Relaxed point defects in SnMg14Te16 (Imm2)

Each is one defect in a periodic cell, named by the atoms that it adds and removes. Nearby atoms may have rearranged, and its site needn't be the most stable one. Unless it was free, the lattice is the bulk crystal's, which may come from another functional.

One interstitial Ag atom (AgMg28Sn2Te32, net moment 0.5 μB), relaxed in r2SCAN+rVV10 with the lattice free:
63
Lattice="-9.1212 0 0 -18.2423 0 12.8125 -18.2423 18.2013 0" pbc="T T T"
Mg -13.68 9.065 0.011
Mg -9.119 9.065 0.009
Mg -9.119 4.517 0.098
Mg -18.241 13.614 0.098
Sn -27.362 18.166 0.139
Te -24.938 18.166 1.464
Te -20.664 18.166 1.464
Te -11.449 4.502 1.586
Te -6.79 4.502 1.586
Te -15.958 9.065 1.616
Te -11.402 9.065 1.616
Te -25.032 13.628 1.586
Te -20.57 13.628 1.586
Mg -11.368 2.214 3.163
Mg -6.87 2.214 3.163
Mg -16.013 6.771 3.196
Mg -11.347 6.771 3.196
Mg -20.468 11.359 3.196
Mg -16.013 11.359 3.196
Mg -25.113 15.916 3.163
Mg -20.49 15.916 3.163
Te -13.68 2.201 4.744
Te -22.801 15.929 4.744
Te -9.119 2.209 4.79
Te -18.241 6.703 4.787
Te -13.68 6.717 4.801
Te -27.362 11.428 4.787
Te -22.801 11.414 4.801
Te -27.362 15.921 4.79
Ag -18.241 9.065 6.178
Mg -18.241 4.481 6.405
Mg -27.362 13.65 6.405
Mg -31.922 18.166 6.414
Mg -27.362 18.166 6.426
Mg -13.68 4.425 6.452
Mg -31.922 13.706 6.452
Sn -22.801 9.065 6.578
Te -20.507 4.462 8.042
Te -15.974 4.462 8.042
Te -34.216 13.669 8.042
Te -29.628 13.669 8.042
Te -34.203 18.166 8.014
Te -29.642 18.166 8.014
Te -29.439 9.065 8.07
Te -25.285 9.065 8.07
Mg -25.082 6.752 9.631
Mg -20.52 6.752 9.631
Mg -34.203 11.378 9.631
Mg -29.641 11.378 9.631
Mg -24.9 2.194 9.683
Mg -20.702 2.194 9.683
Mg -34.021 15.936 9.683
Mg -29.823 15.936 9.683
Te -18.241 2.201 11.222
Te -27.362 6.748 11.24
Te -22.801 6.795 11.212
Te -31.922 11.335 11.212
Te -36.483 11.382 11.24
Te -36.483 15.929 11.222
Te -22.801 2.036 11.385
Te -41.043 16.095 11.385
Mg -22.801 4.419 12.689
Mg -31.922 13.711 12.689
